Computed properties of Ti2Cd3 (Fdd2)

This crystal was derived from Ti2In3 (Fdd2; itself a constructed crystal) by replacing In by Cd.

VASP relaxed the cell in r2SCAN, with PBE PAW potentials (Ti_sv, Cd), a 450 eV cutoff, Gaussian smearing of 0.1 eV. A copy was also relaxed with PBEsol (Quantum ESPRESSO) and the machine-learned potential PET-OMat-S.

Computing times, on virtual CPUs of a shared Intel Xeon server
Method | k-points | One run
r2SCAN (VASP) | 6×6×6 | not given
PBEsol (Quantum ESPRESSO) | 6×6×6 | 8.5 min on 16 CPUs
PET-OMat-S | n/a | under 1 s on 1 CPU
One run is the wall time to compute the 10-atom cell from scratch, at fixed geometry with those k-points, plus any analysis of its bands, orbitals and charges, which differs between methods.

A machine-learned potential finds that this structure, once disturbed, distorts and gains at least 46 meV per atom. r2SCAN tends to overstate a metal's moments. The density of states is a broadened average over interpolated bands, and can be 20% or more from the value at the Fermi level itself. The spins were started parallel, and another order may lie lower.

data_Ti2Cd3
_symmetry_space_group_name_H-M 'Fdd2'
_symmetry_Int_Tables_number 43
_cell_length_a 10.354
_cell_length_b 14.492
_cell_length_c 5.233
_cell_angle_alpha 90
_cell_angle_beta 90
_cell_angle_gamma 90
loop_
_atom_site_label
_atom_site_fract_x
_atom_site_fract_y
_atom_site_fract_z
Ti1 0.2161 0.0459 0.243
Cd1 0 0 0.9273
Cd2 0.2009 0.1479 0.7154

Method | Formation energy (eV/atom) | Spin moment per atom (μB) | Volume per atom (Å³) | Density of states at E_F (states/eV per atom)
r2SCAN | 0.122 | 0.58 | 19.63 | 0.65
PBEsol | 0.145 | 0.42 | 18.71 | 1.03
PET-OMat-S | 0.154 | n/a | 19.94 | n/a

It has no band gap in r2SCAN, and the states at the Fermi level are mainly Ti d.

At 0 K, PET-OMat-S finds a vibration that is very soft or unstable. In r2SCAN it is unstable against its elements.